Relaxed crystal structures

Zr4C2NH (R-3m), relaxed in r2SCAN+rVV10:
{"group": "R-3m", "cell": {"a": 3.292, "c": 32.171}, "sites": [["Zr", "6c", 0, 0, 0.1229], ["Zr", "6c", 0, 0, 0.3757], ["C", "6c", 0, 0, 0.25], ["N", "3a", 0, 0, 0], ["H", "3b", 0, 0, 0.5]]}

Zr2CH2 (P-3m1), relaxed in r2SCAN+rVV10:
{"group": "P-3m1", "cell": {"a": 3.35, "c": 5.478}, "sites": [["C", "1a", 0, 0, 0], ["Zr", "2d", "1/3", "2/3", 0.2332], ["H", "2d", "2/3", "1/3", 0.3864]]}

MgZr2CF4 (P-3m1), relaxed in r2SCAN+rVV10:
{"group": "P-3m1", "cell": {"a": 3.246, "c": 11.089}, "sites": [["C", "1a", 0, 0, 0], ["Zr", "2d", "1/3", "2/3", 0.1121], ["F", "2d", "2/3", "1/3", 0.2312], ["F", "2d", "1/3", "2/3", 0.4225], ["Mg", "1b", 0, 0, 0.5]]}

MgZr2CF4 (P-3m1), relaxed in PBEsol:
{"group": "P-3m1", "cell": {"a": 3.227, "c": 12.11}, "sites": [["C", "1a", 0, 0, 0], ["Zr", "2d", "1/3", "2/3", 0.1023], ["F", "2d", "2/3", "1/3", 0.2119], ["F", "2d", "1/3", "2/3", 0.4274], ["Mg", "1b", 0, 0, 0.5]]}

Zr2CHF (P3m1), relaxed in r2SCAN+rVV10:
{"group": "P3m1", "cell": {"a": 3.336, "c": 6.229}, "sites": [["C", "1a", 0, 0, 0], ["Zr", "1b", "1/3", "2/3", 0.1891], ["Zr", "1c", "2/3", "1/3", 0.7906], ["F", "1c", "2/3", "1/3", 0.3969], ["H", "1b", "1/3", "2/3", 0.6515]]}

CaZr2CF4 (P-3m1), relaxed in r2SCAN+rVV10:
{"group": "P-3m1", "cell": {"a": 3.383, "c": 10.835}, "sites": [["C", "1a", 0, 0, 0], ["Zr", "2d", "1/3", "2/3", 0.1116], ["F", "2d", "2/3", "1/3", 0.2281], ["F", "2d", "1/3", "2/3", 0.4047], ["Ca", "1b", 0, 0, 0.5]]}

MgZr2CF4 (R-3m), relaxed in r2SCAN+rVV10:
{"group": "R-3m", "cell": {"a": 3.282, "c": 31.095}, "sites": [["C", "3a", 0, 0, 0], ["Zr", "6c", 0, 0, 0.2936], ["F", "6c", 0, 0, 0.4146], ["F", "6c", 0, 0, 0.1932], ["Mg", "3b", 0, 0, 0.5]]}

MgZr2CF4 (R-3m), relaxed in r2SCAN+rVV10:
{"group": "R-3m", "cell": {"a": 3.295, "c": 61.246}, "sites": [["F", "6c", 0, 0, 0.3485], ["Zr", "6c", 0, 0, 0.297], ["C", "6c", 0, 0, 0.0564], ["Zr", "6c", 0, 0, 0.4098], ["F", "6c", 0, 0, 0.2358], ["F", "6c", 0, 0, 0.4602], ["Mg", "6c", 0, 0, 0.1931], ["F", "6c", 0, 0, 0.1532]]}
